Relaxed structures: Fm-3m MnO(100) on F-43m GaN(100)

2 cells of MnO(100) on 4 of GaN(100), with [01-1] along [01-1]; the film is strained by +3.3% and +1.2% in the plane and −2.5% along its normal. The learned potential PET-MAD placed the film on the substrate, for up to three pairs of terminations. DFT then relaxed up to 6 Å on each side of the interface, with the rest of the substrate held and the rest of the film rigid, and the same atoms of each slab alone.

The interface (36 Ga, 36 Mn, 36 N and 36 O atoms), relaxed in r2SCAN+rVV10:
144
Lattice="0 6.359 0 -6.359 0 0 0 0 51.2" pbc="T T F"
Ga -4.768 1.589 6.588
Ga -1.588 4.769 6.588
N -3.102 1.591 7.156
N -0.079 1.592 7.15
N -6.281 4.771 7.156
N -3.258 4.771 7.15
Ga -3.178 0.001 8.283
Ga -0.001 0.003 8.283
Ga -6.358 3.18 8.283
Ga -3.18 3.183 8.283
N -1.59 0.005 9.412
N -4.769 3.185 9.412
N -1.59 3.177 9.411
N -4.769 6.357 9.411
Ga -4.769 1.591 10.532
Ga -1.589 1.591 10.533
Ga -4.769 4.77 10.533
Ga -1.589 4.771 10.532
N -3.179 1.59 11.652
N 0 1.59 11.652
N -3.179 4.769 11.652
N 0 4.769 11.652
Ga -3.179 0 12.776
Ga 0 0 12.776
Ga -3.179 3.179 12.776
Ga 0 3.179 12.776
N -4.769 0 13.9
N -1.59 0 13.9
N -4.769 3.179 13.9
N -1.59 3.179 13.9
Ga -4.769 1.59 15.024
Ga -1.59 1.59 15.024
Ga -4.769 4.769 15.024
Ga -1.59 4.769 15.024
N -3.179 1.59 16.148
N 0 1.59 16.148
N -3.179 4.769 16.148
N 0 4.769 16.148
Ga -3.179 0 17.272
Ga 0 0 17.272
Ga -3.179 3.179 17.272
Ga 0 3.179 17.272
N -4.769 0 18.396
N -1.59 0 18.396
N -4.769 3.179 18.396
N -1.59 3.179 18.396
Ga -4.769 1.59 19.521
Ga -1.59 1.59 19.521
Ga -4.769 4.769 19.521
Ga -1.59 4.769 19.521
N -3.187 1.591 20.644
N -0.008 1.587 20.645
N -3.188 4.766 20.647
N -0.008 4.77 20.646
Ga -3.212 0 21.765
Ga -3.211 3.177 21.775
Ga -0.03 3.178 21.765
Ga -0.03 6.358 21.775
N -1.632 0.009 22.893
N -4.811 3.166 22.895
N -1.62 3.185 22.894
N -4.8 6.349 22.897
Ga -4.841 1.576 24.031
Ga -1.656 1.598 24.028
Ga -4.81 4.753 24.023
Ga -1.636 4.78 24.02
N -0.048 4.845 25.139
N -0.078 1.504 25.168
N -3.254 1.667 25.153
N -3.225 4.684 25.155
Ga -0.082 3.179 25.874
Ga -3.242 6.355 25.873
Mn -6.249 5.2 27.246
O -4.683 0.158 27.336
Mn -0.347 1.216 27.334
Mn -3.534 1.983 27.273
O -1.512 3.048 27.337
O -5.054 3.351 27.345
Mn -3.074 4.358 27.303
O -1.865 6.215 27.342
O -3.331 1.718 29.427
O -0.136 4.9 29.427
Mn -1.807 0.013 29.464
Mn -4.846 0.089 29.472
O -0.151 1.589 29.454
Mn -1.682 3.207 29.461
Mn -5 3.279 29.474
O -3.317 4.768 29.453
O -4.916 0.132 31.604
O -1.779 0.129 31.602
Mn -3.348 1.747 31.588
Mn -0.172 1.694 31.599
O -4.957 3.312 31.605
O -1.736 3.308 31.601
Mn -3.349 4.875 31.6
Mn -0.173 4.926 31.589
Mn -4.939 0.191 33.746
Mn -1.76 0.191 33.746
O -3.35 1.78 33.746
O -0.17 1.78 33.746
Mn -4.939 3.37 33.746
Mn -1.76 3.37 33.746
O -3.35 4.96 33.746
O -0.17 4.96 33.746
O -4.939 0.256 35.89
O -1.76 0.256 35.89
Mn -3.35 1.845 35.89
Mn -0.17 1.845 35.89
O -4.939 3.435 35.89
O -1.76 3.435 35.89
Mn -3.35 5.025 35.89
Mn -0.17 5.025 35.89
Mn -4.939 0.32 38.034
Mn -1.76 0.32 38.034
O -3.35 1.91 38.034
O -0.17 1.91 38.034
Mn -4.939 3.5 38.034
Mn -1.76 3.5 38.034
O -3.35 5.09 38.034
O -0.17 5.09 38.034
O -4.939 0.385 40.178
O -1.76 0.385 40.178
Mn -3.35 1.975 40.178
Mn -0.17 1.975 40.178
O -4.939 3.565 40.178
O -1.76 3.565 40.178
Mn -3.35 5.155 40.178
Mn -0.17 5.155 40.178
Mn -4.939 0.45 42.322
Mn -1.76 0.45 42.322
O -3.35 2.04 42.322
O -0.17 2.04 42.322
Mn -4.939 3.63 42.322
Mn -1.76 3.63 42.322
O -3.35 5.219 42.322
O -0.17 5.219 42.322
O -4.939 0.515 44.466
O -1.76 0.515 44.466
Mn -3.35 2.105 44.466
Mn -0.17 2.105 44.466
O -4.939 3.695 44.466
O -1.76 3.695 44.466
Mn -3.35 5.284 44.466
Mn -0.17 5.284 44.466

The strained slab of Fm-3m MnO(100) alone (36 Mn and 36 O atoms), relaxed in r2SCAN+rVV10:
72
Lattice="0 6.359 0 -6.359 0 0 0 0 30.24" pbc="T T F"
O -5.165 0.01 6.548
O -1.986 0.01 6.548
O -5.165 3.189 6.548
O -1.986 3.189 6.548
Mn -3.575 1.574 6.559
Mn -0.396 1.574 6.559
Mn -3.575 4.753 6.559
Mn -0.396 4.753 6.559
Mn -5.165 0.061 8.677
Mn -1.986 0.061 8.677
O -3.575 1.653 8.684
O -0.396 1.653 8.684
Mn -5.165 3.241 8.677
Mn -1.986 3.241 8.677
O -3.575 4.832 8.684
O -0.396 4.832 8.684
O -5.165 0.126 10.829
O -1.986 0.126 10.829
Mn -3.575 1.717 10.829
Mn -0.396 1.717 10.829
O -5.165 3.306 10.829
O -1.986 3.306 10.829
Mn -3.575 4.897 10.829
Mn -0.396 4.897 10.829
Mn -5.165 0.191 12.976
Mn -1.986 0.191 12.976
O -3.575 1.781 12.976
O -0.396 1.781 12.976
Mn -5.165 3.371 12.976
Mn -1.986 3.371 12.976
O -3.575 4.96 12.976
O -0.396 4.96 12.976
O -5.165 0.256 15.12
O -1.986 0.256 15.12
Mn -3.575 1.846 15.12
Mn -0.396 1.846 15.12
O -5.165 3.436 15.12
O -1.986 3.436 15.12
Mn -3.575 5.025 15.12
Mn -0.396 5.025 15.12
Mn -5.165 0.321 17.264
Mn -1.986 0.321 17.264
O -3.575 1.911 17.264
O -0.396 1.911 17.264
Mn -5.165 3.5 17.264
Mn -1.986 3.5 17.264
O -3.575 5.09 17.264
O -0.396 5.09 17.264
O -5.165 0.386 19.408
O -1.986 0.386 19.408
Mn -3.575 1.976 19.408
Mn -0.396 1.976 19.408
O -5.165 3.565 19.408
O -1.986 3.565 19.408
Mn -3.575 5.155 19.408
Mn -0.396 5.155 19.408
Mn -5.165 0.451 21.552
Mn -1.986 0.451 21.552
O -3.575 2.04 21.552
O -0.396 2.04 21.552
Mn -5.165 3.63 21.552
Mn -1.986 3.63 21.552
O -3.575 5.22 21.552
O -0.396 5.22 21.552
O -5.165 0.515 23.697
O -1.986 0.515 23.697
Mn -3.575 2.105 23.697
Mn -0.396 2.105 23.697
O -5.165 3.695 23.697
O -1.986 3.695 23.697
Mn -3.575 5.285 23.697
Mn -0.396 5.285 23.697
